Relaxed point defects in RuOsTe4 (P212121)

Each is one defect in a periodic cell, named by the atoms that it adds and removes. Nearby atoms may have rearranged, and its site needn't be the most stable one. Unless it was free, the lattice is the bulk crystal's, which may come from another functional.

One Te vacancy (Os16Ru16Te63, charge -2), relaxed in r2SCAN+rVV10:
95
Lattice="0 13.0305 0 12.8431 6.5153 0 0 6.5153 -12.8925" pbc="T T T"
Te 0.883 11.768 -12.065
Te 2.353 15.057 -12.059
Te 8.779 15.071 -12.059
Te 8.771 21.59 -12.057
Te 7.289 11.821 -12.041
Te 7.269 18.345 -12.036
Te 0.887 18.375 -12.034
Os 3.26 10.962 -11.284
Os 9.658 10.913 -11.242
Ru 0.007 14.14 -11.239
Ru 6.426 14.169 -11.234
Ru 12.804 14.151 -11.155
Os 3.212 17.393 -11.241
Os 9.633 17.423 -11.242
Ru 6.445 20.686 -11.24
Te 3.853 20.016 -10.678
Te 5.601 10.088 -10.515
Te 4.032 13.331 -10.517
Te 10.466 13.346 -10.492
Te 5.589 16.622 -10.497
Te 12.02 16.604 -10.498
Te 10.454 19.871 -10.506
Te 12.053 23.119 -10.51
Te 2.366 10.032 -8.968
Te 7.214 19.868 -8.854
Te 0.811 6.814 -8.802
Te 8.817 10.093 -8.838
Te 0.826 13.338 -8.843
Te 7.235 13.348 -8.835
Te 2.404 16.608 -8.841
Te 8.814 16.612 -8.835
Ru 0.003 4.382 -8.093
Os 3.191 7.652 -8.095
Ru -0.001 10.905 -8.116
Ru 6.421 10.906 -8.112
Os 3.207 14.157 -8.103
Os 9.634 14.161 -8.1
Ru 6.425 17.422 -8.102
Os 9.626 20.673 -8.103
Te 5.542 8.563 -7.304
Te 4.029 11.772 -7.307
Te 10.49 11.8 -7.279
Te 5.555 15.08 -7.293
Te 11.983 15.081 -7.282
Te 4.071 18.343 -7.308
Te 10.494 18.323 -7.283
Te 11.988 21.581 -7.292
Te 0.873 4.467 -5.609
Te 2.353 7.73 -5.604
Te 8.77 7.723 -5.602
Te 0.874 10.989 -5.621
Te 7.275 10.993 -5.617
Te 2.365 14.239 -5.592
Te 8.769 14.236 -5.594
Te 7.286 17.506 -5.612
Ru 3.217 5.383 -4.797
Os 6.416 8.637 -4.795
Ru 3.214 11.897 -4.772
Ru 9.633 11.896 -4.783
Os 0 15.151 -4.778
Os 6.419 15.155 -4.791
Os 12.838 15.16 -4.784
Ru 9.637 18.414 -4.786
Te 5.602 6.191 -4.06
Te 4.023 9.449 -4.053
Te 10.451 9.446 -4.052
Te 5.598 12.708 -4.056
Te 12.031 12.709 -4.062
Te 10.448 15.969 -4.054
Te 12.037 19.22 -4.053
Te 4.032 15.981 -4.042
Te 0.847 2.938 -2.366
Te 2.402 6.189 -2.393
Te 8.819 6.192 -2.387
Te 7.245 9.449 -2.389
Te 0.828 9.457 -2.382
Te 8.81 12.712 -2.386
Te 7.239 15.955 -2.376
Te 2.406 12.746 -2.347
Os 0.002 5.383 -1.66
Os 6.425 5.384 -1.654
Ru 3.218 8.629 -1.659
Ru 9.64 8.637 -1.655
Os 6.42 11.899 -1.652
Ru 3.244 15.192 -1.711
Ru 9.645 15.154 -1.658
Os 0.011 11.905 -1.646
Te 4.067 4.441 -0.827
Te 5.568 7.731 -0.833
Te 12.021 7.754 -0.804
Te 4.069 10.97 -0.838
Te 10.491 10.983 -0.848
Te 11.997 14.247 -0.832
Te 5.536 14.253 -0.815
Te 10.505 17.499 -0.847

One Te vacancy (Os16Ru16Te63, charge -4), relaxed in r2SCAN+rVV10:
95
Lattice="0 13.0305 0 12.8431 6.5153 0 0 6.5153 -12.8925" pbc="T T T"
Te 0.908 11.791 -12.074
Te 2.351 15.069 -12.058
Te 8.758 15.081 -12.061
Te 8.773 21.588 -12.059
Te 7.295 11.832 -12.04
Te 7.283 18.349 -12.039
Te 0.908 18.413 -12.034
Os 3.272 10.986 -11.302
Os 9.64 10.913 -11.236
Ru 0.014 14.151 -11.245
Ru 6.42 14.184 -11.237
Os 3.218 17.399 -11.238
Os 9.636 17.431 -11.244
Ru 6.453 20.686 -11.236
Ru 12.762 14.124 -11.13
Te 3.867 20.01 -10.672
Te 5.598 10.083 -10.516
Te 4.038 13.332 -10.506
Te 10.441 13.343 -10.499
Te 5.589 16.626 -10.496
Te 12.037 16.572 -10.511
Te 10.462 19.861 -10.503
Te 12.043 23.114 -10.506
Te 2.343 10.003 -9.018
Te 0.825 13.328 -8.854
Te 7.221 19.86 -8.855
Te 0.815 6.812 -8.812
Te 8.808 10.084 -8.843
Te 7.226 13.343 -8.835
Te 2.399 16.605 -8.845
Te 8.815 16.602 -8.843
Ru 0.005 4.383 -8.086
Os 3.194 7.641 -8.097
Ru 6.417 10.908 -8.11
Os 3.197 14.159 -8.104
Os 9.622 14.15 -8.097
Ru 6.426 17.42 -8.101
Ru 12.84 17.416 -8.117
Os 9.627 20.669 -8.099
Te 5.54 8.566 -7.306
Te 4.015 11.761 -7.316
Te 10.489 11.795 -7.281
Te 5.545 15.08 -7.291
Te 11.981 15.074 -7.286
Te 4.074 18.338 -7.307
Te 10.496 18.318 -7.283
Te 11.986 21.58 -7.295
Te 0.879 4.463 -5.606
Te 2.351 7.731 -5.609
Te 8.771 7.727 -5.599
Te 0.872 10.988 -5.622
Te 7.272 10.997 -5.615
Te 2.361 14.241 -5.596
Te 8.768 14.236 -5.59
Te 7.288 17.505 -5.612
Ru 3.225 5.387 -4.802
Os 6.415 8.639 -4.798
Ru 3.211 11.899 -4.772
Ru 9.63 11.894 -4.787
Os 0.001 15.143 -4.784
Os 6.418 15.155 -4.794
Os 12.838 15.155 -4.788
Ru 9.633 18.412 -4.789
Te 5.601 6.199 -4.055
Te 12.024 12.713 -4.054
Te 4.025 9.457 -4.047
Te 10.46 9.454 -4.038
Te 5.587 12.719 -4.046
Te 4.034 15.987 -4.035
Te 10.455 15.975 -4.047
Te 12.026 19.23 -4.039
Te 0.866 2.941 -2.376
Te 2.397 6.198 -2.399
Te 8.821 6.196 -2.388
Te 0.832 9.463 -2.387
Te 7.251 9.456 -2.393
Te 8.813 12.718 -2.388
Te 7.248 15.964 -2.382
Te 2.398 12.761 -2.349
Os 0.001 5.376 -1.662
Os 6.425 5.384 -1.652
Ru 3.22 8.631 -1.657
Ru 9.636 8.627 -1.651
Ru 3.266 15.2 -1.71
Ru 9.653 15.15 -1.652
Os 0.013 11.893 -1.639
Os 6.418 11.898 -1.645
Te 4.078 4.444 -0.831
Te 5.56 7.731 -0.833
Te 12.006 7.739 -0.768
Te 4.074 10.975 -0.837
Te 10.515 10.966 -0.841
Te 11.993 14.24 -0.832
Te 5.531 14.254 -0.806
Te 10.52 17.493 -0.835

One Te vacancy (Os16Ru16Te63, charge +1, atomic moments summing to 0.8 μB), relaxed in r2SCAN+rVV10:
95
Lattice="0 13.0305 0 12.8431 6.5153 0 0 6.5153 -12.8925" pbc="T T T"
Te 0.881 11.752 -12.065
Te 7.302 11.819 -12.053
Te 2.345 15.06 -12.068
Te 8.773 15.076 -12.062
Te 8.779 21.581 -12.053
Te 7.271 18.341 -12.04
Te 0.853 18.354 -12.039
Os 3.283 10.961 -11.265
Os 3.213 17.43 -11.256
Os 9.662 10.906 -11.245
Ru 0.003 14.138 -11.237
Ru 12.77 14.137 -11.152
Ru 6.42 14.153 -11.236
Os 9.629 17.424 -11.238
Ru 6.401 20.688 -11.235
Te 3.959 19.914 -10.575
Te 5.634 10.111 -10.501
Te 4.03 13.341 -10.519
Te 10.439 13.345 -10.492
Te 5.6 16.609 -10.505
Te 12.003 16.595 -10.484
Te 10.449 19.865 -10.502
Te 12.046 23.103 -10.502
Te 2.379 10.099 -8.893
Te 0.779 6.804 -8.804
Te 8.825 10.094 -8.832
Te 0.809 13.339 -8.837
Te 7.237 13.347 -8.828
Te 2.396 16.605 -8.839
Te 8.809 16.61 -8.828
Te 7.229 19.863 -8.842
Os 3.177 7.657 -8.156
Ru 0.001 4.372 -8.093
Ru 6.428 10.908 -8.104
Os 3.205 14.139 -8.111
Os 9.634 14.159 -8.102
Ru 6.414 17.423 -8.103
Ru 12.838 17.419 -8.11
Os 9.625 20.672 -8.104
Te 5.552 8.561 -7.31
Te 4.066 11.79 -7.289
Te 10.489 11.799 -7.276
Te 5.556 15.075 -7.292
Te 11.979 15.082 -7.28
Te 4.062 18.334 -7.297
Te 10.486 18.32 -7.282
Te 11.981 21.579 -7.288
Te 0.862 4.473 -5.603
Te 2.353 7.727 -5.61
Te 8.771 7.724 -5.598
Te 0.862 10.991 -5.615
Te 7.285 10.99 -5.613
Te 2.349 14.233 -5.597
Te 8.767 14.238 -5.597
Te 7.284 17.506 -5.612
Ru 3.215 5.383 -4.788
Os 6.412 8.641 -4.799
Ru 3.217 11.892 -4.794
Ru 9.633 11.898 -4.783
Os -0.001 15.151 -4.784
Os 6.406 15.158 -4.777
Os 12.836 15.157 -4.789
Ru 9.635 18.411 -4.785
Te 5.612 6.195 -4.065
Te 10.45 9.449 -4.053
Te 4.023 9.451 -4.061
Te 5.608 12.701 -4.061
Te 12.026 12.712 -4.06
Te 10.446 15.97 -4.054
Te 12.03 19.224 -4.056
Te 4.027 15.99 -4.048
Te 0.838 2.948 -2.386
Te 2.391 6.206 -2.392
Te 8.826 6.202 -2.391
Te 7.249 9.45 -2.394
Te 0.821 9.457 -2.387
Te 2.405 12.726 -2.387
Te 8.818 12.712 -2.387
Te 7.251 15.971 -2.383
Os 0.006 5.385 -1.66
Os 6.433 5.386 -1.657
Ru 3.212 8.641 -1.658
Ru 9.644 8.64 -1.654
Os 0.012 11.909 -1.652
Os 6.429 11.899 -1.654
Ru 3.244 15.181 -1.708
Ru 9.639 15.158 -1.656
Te 4.078 10.985 -0.852
Te 10.505 17.503 -0.856
Te 4.085 4.477 -0.848
Te 5.578 7.741 -0.843
Te 12.027 7.756 -0.802
Te 10.489 10.989 -0.847
Te 11.994 14.249 -0.836
Te 5.567 14.257 -0.846

One Te vacancy (Os16Ru16Te63, charge -1, atomic moments summing to 0.8 μB), loosely relaxed in r2SCAN+rVV10:
95
Lattice="0 13.0305 0 12.8431 6.5153 0 0 6.5153 -12.8925" pbc="T T T"
Te 0.885 11.753 -12.068
Te 2.359 15.055 -12.059
Te 8.768 15.074 -12.06
Te 8.776 21.589 -12.05
Te 7.289 11.821 -12.044
Te 7.269 18.347 -12.037
Te 0.877 18.356 -12.034
Os 3.268 10.939 -11.281
Os 9.661 10.917 -11.242
Ru 0.013 14.129 -11.237
Ru 12.811 14.14 -11.15
Ru 6.418 14.162 -11.234
Os 3.207 17.4 -11.245
Os 9.631 17.42 -11.238
Ru 6.434 20.694 -11.245
Te 3.822 20.047 -10.706
Te 5.612 10.091 -10.509
Te 4.027 13.321 -10.516
Te 10.468 13.355 -10.501
Te 5.589 16.625 -10.501
Te 12.013 16.594 -10.492
Te 10.455 19.866 -10.506
Te 12.05 23.105 -10.512
Te 2.383 10.06 -8.922
Te 7.207 19.872 -8.854
Te 0.805 6.807 -8.794
Te 8.821 10.091 -8.835
Te 0.825 13.335 -8.838
Te 7.231 13.352 -8.83
Te 2.403 16.608 -8.838
Te 8.807 16.613 -8.831
Ru 0 4.373 -8.097
Os 3.188 7.659 -8.109
Ru 6.423 10.907 -8.11
Os 3.21 14.151 -8.104
Os 9.636 14.16 -8.109
Ru 6.417 17.427 -8.105
Ru 12.841 17.417 -8.115
Os 9.623 20.668 -8.106
Te 5.541 8.564 -7.299
Te 4.047 11.782 -7.294
Te 10.491 11.801 -7.282
Te 5.554 15.084 -7.29
Te 11.982 15.079 -7.28
Te 4.066 18.346 -7.309
Te 10.489 18.319 -7.279
Te 11.983 21.577 -7.29
Te 0.868 4.467 -5.612
Te 2.36 7.73 -5.608
Te 8.78 7.72 -5.6
Te 0.87 10.989 -5.621
Te 7.278 10.991 -5.614
Te 2.363 14.237 -5.593
Te 8.77 14.237 -5.602
Te 7.284 17.508 -5.615
Ru 3.213 5.38 -4.792
Os 0.001 8.643 -4.785
Os 6.426 8.635 -4.794
Ru 3.212 11.892 -4.777
Ru 9.634 11.897 -4.787
Os 0.002 15.149 -4.779
Os 6.418 15.157 -4.786
Ru 9.636 18.406 -4.778
Te 5.603 6.191 -4.064
Te 4.034 9.447 -4.057
Te 10.454 9.448 -4.05
Te 5.6 12.708 -4.059
Te 12.031 12.71 -4.064
Te 10.452 15.96 -4.054
Te 12.036 19.219 -4.055
Te 4.031 15.981 -4.043
Te 0.841 2.942 -2.372
Te 2.399 6.198 -2.393
Te 8.817 6.198 -2.386
Te 0.825 9.458 -2.383
Te 7.246 9.453 -2.387
Te 2.404 12.734 -2.358
Te 8.815 12.712 -2.389
Te 7.244 15.961 -2.378
Os 0.004 5.385 -1.662
Os 6.425 5.384 -1.656
Ru 3.217 8.637 -1.66
Ru 9.643 8.638 -1.653
Os 6.425 11.905 -1.653
Ru 3.24 15.187 -1.702
Ru 9.644 15.154 -1.654
Os 0.007 11.907 -1.644
Te 10.501 17.5 -0.851
Te 4.074 4.456 -0.837
Te 5.571 7.736 -0.837
Te 12.024 7.754 -0.795
Te 4.074 10.978 -0.837
Te 10.492 10.986 -0.846
Te 11.999 14.247 -0.831
Te 5.55 14.259 -0.824

One Te vacancy (Os16Ru16Te63, charge -3, atomic moments summing to 0.8 μB), loosely relaxed in r2SCAN+rVV10:
95
Lattice="0 13.0305 0 12.8431 6.5153 0 0 6.5153 -12.8925" pbc="T T T"
Te 0.893 11.78 -12.069
Te 2.357 15.062 -12.058
Te 8.764 15.064 -12.056
Te 8.78 21.582 -12.052
Te 7.276 11.823 -12.041
Te 7.275 18.343 -12.035
Te 0.903 18.401 -12.034
Os 3.266 10.978 -11.29
Os 9.63 10.911 -11.232
Ru 0.015 14.147 -11.237
Ru 6.41 14.177 -11.239
Os 3.218 17.394 -11.239
Os 9.637 17.416 -11.241
Ru 6.451 20.684 -11.238
Ru 12.777 14.121 -11.139
Te 3.858 20.016 -10.678
Te 5.592 10.083 -10.518
Te 4.031 13.329 -10.508
Te 10.447 13.34 -10.498
Te 5.59 16.624 -10.496
Te 12.039 16.575 -10.516
Te 10.466 19.854 -10.51
Te 12.041 23.124 -10.523
Te 2.363 10.032 -8.983
Te 7.212 19.866 -8.851
Te 0.816 6.817 -8.811
Te 8.813 10.09 -8.831
Te 0.822 13.333 -8.843
Te 7.213 13.35 -8.835
Te 2.404 16.612 -8.841
Te 8.815 16.607 -8.835
Ru 0.002 4.381 -8.099
Os 3.196 7.655 -8.096
Ru 6.415 10.905 -8.115
Os 3.2 14.162 -8.106
Os 9.609 14.15 -8.101
Ru 6.425 17.421 -8.101
Ru 12.838 17.414 -8.123
Os 9.626 20.667 -8.11
Te 5.541 8.566 -7.301
Te 4.023 11.773 -7.304
Te 10.491 11.802 -7.278
Te 5.546 15.083 -7.286
Te 11.972 15.071 -7.289
Te 4.074 18.348 -7.308
Te 10.495 18.32 -7.282
Te 11.983 21.583 -7.295
Te 0.872 4.467 -5.617
Te 2.357 7.733 -5.607
Te 8.78 7.722 -5.605
Te 0.868 10.989 -5.628
Te 7.272 10.996 -5.619
Te 2.368 14.241 -5.594
Te 8.774 14.237 -5.592
Te 7.289 17.505 -5.613
Ru 3.217 5.383 -4.8
Os 6.426 8.636 -4.795
Ru 3.206 11.896 -4.765
Ru 9.631 11.892 -4.781
Os 0.004 15.149 -4.782
Os 6.424 15.155 -4.789
Os 12.841 15.158 -4.789
Ru 9.637 18.409 -4.781
Te 5.601 6.192 -4.065
Te 4.033 9.451 -4.055
Te 5.592 12.711 -4.055
Te 12.029 12.709 -4.065
Te 10.454 15.964 -4.05
Te 12.037 19.224 -4.051
Te 10.459 9.444 -4.047
Te 4.035 15.982 -4.044
Te 0.857 2.938 -2.369
Te 2.407 6.192 -2.393
Te 8.821 6.196 -2.382
Te 0.824 9.463 -2.386
Te 7.248 9.451 -2.387
Te 8.821 12.712 -2.379
Te 7.244 15.957 -2.372
Te 2.402 12.756 -2.341
Os 0.005 5.389 -1.668
Os 6.423 5.387 -1.66
Ru 3.216 8.637 -1.663
Ru 9.641 8.636 -1.653
Os 6.425 11.903 -1.652
Ru 3.261 15.2 -1.721
Ru 9.651 15.155 -1.651
Os 0.009 11.905 -1.644
Te 4.071 4.441 -0.824
Te 5.56 7.733 -0.837
Te 12.021 7.752 -0.769
Te 4.073 10.977 -0.839
Te 10.51 10.974 -0.84
Te 12 14.248 -0.829
Te 5.532 14.254 -0.81
Te 10.508 17.5 -0.833

One interstitial Ru atom (Os16Ru17Te64, charge +2), relaxed in r2SCAN+rVV10:
97
Lattice="0 13.0305 0 12.8431 6.5153 0 0 6.5153 -12.8925" pbc="T T T"
Ru 3.276 19.612 -12.738
Te 2.177 8.741 -12.1
Te 2.358 15.06 -12.064
Te 8.783 15.066 -12.063
Te 0.894 18.384 -12.109
Te 8.784 21.587 -12.056
Te 7.286 11.8 -12.044
Te 0.846 11.853 -12.044
Te 7.304 18.33 -12.043
Ru 12.804 14.214 -11.252
Os 3.228 10.934 -11.225
Os 9.664 10.904 -11.24
Ru 0.003 14.196 -11.241
Ru 6.435 14.151 -11.236
Os 3.303 17.363 -11.205
Os 9.642 17.425 -11.242
Ru 6.453 20.661 -11.197
Te 5.607 10.079 -10.491
Te 4.046 13.361 -10.492
Te 10.443 13.355 -10.504
Te 5.666 16.565 -10.475
Te 12.011 16.63 -10.496
Te 10.459 19.875 -10.511
Te 12.026 23.113 -10.487
Te 4.159 19.765 -10.355
Te 0.816 6.851 -8.854
Te 2.401 10.105 -8.818
Te 8.826 10.104 -8.828
Te 7.247 13.348 -8.83
Te 0.818 13.362 -8.833
Te 2.411 16.6 -8.809
Te 8.834 16.611 -8.829
Te 7.266 19.852 -8.806
Ru 0.007 4.405 -8.129
Os 3.207 7.653 -8.101
Ru 0.005 10.92 -8.112
Ru 6.426 10.91 -8.102
Os 3.213 14.161 -8.091
Os 9.634 14.164 -8.107
Ru 6.44 17.414 -8.091
Os 9.636 20.68 -8.107
Te 5.565 8.57 -7.289
Te 4.072 11.813 -7.266
Te 10.498 11.815 -7.283
Te 5.569 15.071 -7.282
Te 11.98 15.09 -7.3
Te 4.085 18.321 -7.258
Te 10.498 18.329 -7.283
Te 11.98 21.608 -7.305
Te 0.858 4.487 -5.624
Te 2.347 7.721 -5.606
Te 8.777 7.726 -5.604
Te 0.864 10.992 -5.619
Te 7.292 10.989 -5.616
Te 2.348 14.236 -5.598
Te 8.782 14.239 -5.603
Te 7.291 17.504 -5.607
Ru 3.211 5.382 -4.788
Os 6.422 8.634 -4.794
Ru 3.222 11.888 -4.765
Ru 9.637 11.896 -4.79
Os 6.425 15.15 -4.772
Os 12.84 15.153 -4.8
Ru 9.629 18.413 -4.793
Os 12.834 21.678 -4.812
Te 5.608 6.194 -4.066
Te 4.024 9.438 -4.075
Te 10.441 9.453 -4.074
Te 5.615 12.701 -4.054
Te 12.024 12.712 -4.071
Te 4.021 15.983 -4.078
Te 10.449 15.969 -4.075
Te 12.011 19.23 -4.095
Te 0.772 2.955 -2.423
Te 2.388 6.189 -2.397
Te 8.813 6.196 -2.392
Te 7.258 9.431 -2.403
Te 0.805 9.457 -2.408
Te 8.832 12.711 -2.403
Te 2.319 12.773 -2.414
Te 7.26 15.993 -2.417
Os 0.001 5.392 -1.661
Os 6.427 5.356 -1.659
Ru 3.194 8.621 -1.67
Ru 9.628 8.635 -1.668
Os 6.467 11.859 -1.669
Ru 3.146 15.189 -1.698
Ru 9.612 15.156 -1.67
Os 12.809 18.42 -1.697
Te 11.952 7.736 -0.858
Te 4.197 10.867 -0.863
Te 10.49 10.984 -0.854
Te 10.482 17.491 -0.861
Te 4.077 4.476 -0.841
Te 5.576 7.717 -0.84
Te 5.539 14.201 -0.817
Te 11.981 14.265 -0.844

One interstitial Ru atom (Os16Ru17Te64, charge +4), loosely relaxed in r2SCAN+rVV10:
97
Lattice="0 13.0305 0 12.8431 6.5153 0 0 6.5153 -12.8925" pbc="T T T"
Te 2.37 8.305 -12.185
Te 0.942 12.011 -12.163
Te 7.307 11.841 -12.076
Te 2.357 15.112 -12.071
Te 8.732 15.076 -12.09
Te 0.842 18.305 -12.055
Te 7.241 18.36 -12.065
Te 8.773 21.586 -12.07
Os 3.33 11.035 -11.322
Os 9.552 17.43 -11.251
Os 9.63 10.91 -11.247
Ru 6.425 14.17 -11.244
Ru 12.81 14.169 -11.215
Os 3.212 17.44 -11.234
Ru 6.41 20.692 -11.243
Ru 12.838 20.703 -11.248
Ru 1.21 9.99 -10.691
Te 5.653 10.129 -10.508
Te 10.394 13.328 -10.509
Te 4.06 13.413 -10.523
Te 5.597 16.613 -10.506
Te 4.07 19.846 -10.452
Te 10.438 19.873 -10.522
Te 12.004 23.127 -10.49
Te 11.646 16.432 -10.32
Te 0.81 6.795 -8.795
Te 8.825 10.093 -8.832
Te 0.806 13.344 -8.838
Te 7.235 13.354 -8.833
Te 2.393 16.604 -8.832
Te 8.745 16.612 -8.802
Te 7.242 19.87 -8.836
Te 2.45 10.027 -8.503
Ru 0.001 4.38 -8.1
Os 3.216 7.61 -8.067
Ru 0.001 10.85 -8.141
Ru 6.428 10.918 -8.104
Os 3.207 14.146 -8.116
Os 9.627 14.157 -8.108
Ru 6.402 17.426 -8.101
Os 9.639 20.671 -8.117
Te 5.582 8.552 -7.285
Te 10.49 11.8 -7.277
Te 11.972 15.046 -7.254
Te 5.559 15.084 -7.293
Te 4.07 18.291 -7.263
Te 10.472 18.318 -7.284
Te 11.979 21.584 -7.282
Te 4.156 11.882 -7.235
Te 0.87 4.463 -5.605
Te 2.367 7.702 -5.558
Te 8.792 7.72 -5.604
Te 0.855 10.993 -5.592
Te 7.303 10.986 -5.612
Te 2.356 14.234 -5.596
Te 8.777 14.234 -5.598
Te 7.284 17.505 -5.614
Ru 3.223 5.364 -4.778
Os 0.004 8.629 -4.788
Os 6.438 8.637 -4.801
Ru 3.225 11.889 -4.79
Ru 9.639 11.893 -4.786
Os 0.002 15.146 -4.784
Os 6.424 15.151 -4.796
Ru 9.639 18.404 -4.791
Te 5.622 6.196 -4.075
Te 4.05 9.449 -4.06
Te 10.451 9.447 -4.062
Te 5.621 12.706 -4.066
Te 12.026 12.712 -4.076
Te 4.039 15.968 -4.081
Te 10.444 15.958 -4.063
Te 12.013 19.23 -4.067
Te 0.821 2.946 -2.391
Te 2.418 6.213 -2.413
Te 8.827 6.206 -2.405
Te 0.823 9.459 -2.39
Te 7.236 9.461 -2.4
Te 2.394 12.701 -2.409
Te 8.817 12.713 -2.398
Te 7.254 15.978 -2.409
Os 0.022 5.39 -1.661
Os 6.445 5.389 -1.673
Ru 3.215 8.645 -1.659
Ru 9.625 8.644 -1.658
Os 0.002 11.904 -1.664
Os 6.426 11.909 -1.662
Ru 3.225 15.152 -1.681
Ru 9.631 15.152 -1.667
Te 4.123 4.473 -0.906
Te 5.576 7.749 -0.854
Te 11.958 7.732 -0.854
Te 4.074 10.996 -0.853
Te 10.481 10.994 -0.85
Te 5.588 14.268 -0.859
Te 11.974 14.275 -0.858
Te 10.483 17.498 -0.865

One interstitial Ru atom (Os16Ru17Te64, charge -2), relaxed in r2SCAN+rVV10:
97
Lattice="0 13.0305 0 12.8431 6.5153 0 0 6.5153 -12.8925" pbc="T T T"
Ru 3.223 19.562 -12.859
Te 2.166 8.736 -12.147
Te 2.34 15.069 -12.065
Te 8.778 15.075 -12.064
Te 0.925 18.392 -12.097
Te 8.788 21.594 -12.063
Te 0.863 11.849 -12.049
Te 7.277 11.814 -12.05
Te 7.318 18.344 -12.041
Os 3.233 10.94 -11.219
Os 9.621 10.919 -11.244
Ru 0.008 14.171 -11.23
Ru 6.445 14.164 -11.24
Ru 12.786 14.215 -11.242
Os 3.274 17.345 -11.185
Os 9.645 17.436 -11.243
Ru 6.496 20.682 -11.208
Te 5.606 10.068 -10.488
Te 10.442 13.349 -10.5
Te 4.049 13.356 -10.493
Te 5.65 16.569 -10.471
Te 12.012 16.624 -10.489
Te 10.471 19.878 -10.498
Te 12.023 23.126 -10.505
Te 4.154 19.753 -10.417
Te 0.833 6.828 -8.882
Te 2.391 10.092 -8.838
Te 8.815 10.095 -8.837
Te 0.822 13.347 -8.836
Te 7.245 13.342 -8.841
Te 2.396 16.601 -8.808
Te 8.83 16.608 -8.838
Te 7.268 19.847 -8.82
Ru 0.001 4.401 -8.111
Os 3.202 7.663 -8.105
Ru 0.001 10.917 -8.102
Ru 6.424 10.913 -8.096
Os 3.209 14.163 -8.093
Os 9.628 14.162 -8.103
Ru 6.444 17.417 -8.087
Os 9.637 20.684 -8.096
Te 5.562 8.568 -7.297
Te 4.071 11.809 -7.271
Te 10.496 11.811 -7.283
Te 5.559 15.075 -7.286
Te 11.987 15.076 -7.305
Te 4.09 18.334 -7.271
Te 10.499 18.33 -7.277
Te 11.979 21.607 -7.308
Te 0.864 4.485 -5.624
Te 2.356 7.729 -5.606
Te 8.778 7.724 -5.601
Te 0.868 10.992 -5.613
Te 7.285 10.998 -5.606
Te 2.351 14.235 -5.602
Te 8.782 14.244 -5.598
Te 7.29 17.502 -5.602
Ru 3.214 5.382 -4.797
Os 0.001 8.637 -4.803
Os 6.427 8.632 -4.799
Ru 3.226 11.881 -4.774
Ru 9.64 11.9 -4.788
Os 6.428 15.148 -4.795
Ru 9.629 18.408 -4.793
Os 12.833 21.673 -4.816
Te 5.599 6.2 -4.062
Te 10.45 9.459 -4.062
Te 12.024 12.72 -4.06
Te 4.041 15.984 -4.08
Te 12.002 19.24 -4.085
Te 4.038 9.451 -4.049
Te 5.599 12.722 -4.022
Te 10.458 15.972 -4.049
Te 0.78 2.969 -2.423
Te 2.393 6.193 -2.4
Te 8.809 6.187 -2.396
Te 7.26 9.432 -2.403
Te 0.815 9.472 -2.405
Te 8.835 12.724 -2.399
Te 2.29 12.828 -2.447
Te 7.246 15.961 -2.389
Os 6.425 5.379 -1.665
Ru 3.193 8.612 -1.673
Ru 9.634 8.626 -1.666
Os 6.489 11.853 -1.659
Os 12.836 11.903 -1.657
Ru 9.653 15.145 -1.651
Ru 3.16 15.235 -1.718
Os 12.782 18.41 -1.686
Te 10.498 10.978 -0.852
Te 4.094 4.47 -0.833
Te 5.561 7.712 -0.834
Te 11.95 7.727 -0.848
Te 4.24 10.828 -0.786
Te 5.502 14.192 -0.782
Te 11.992 14.258 -0.832
Te 10.487 17.486 -0.839
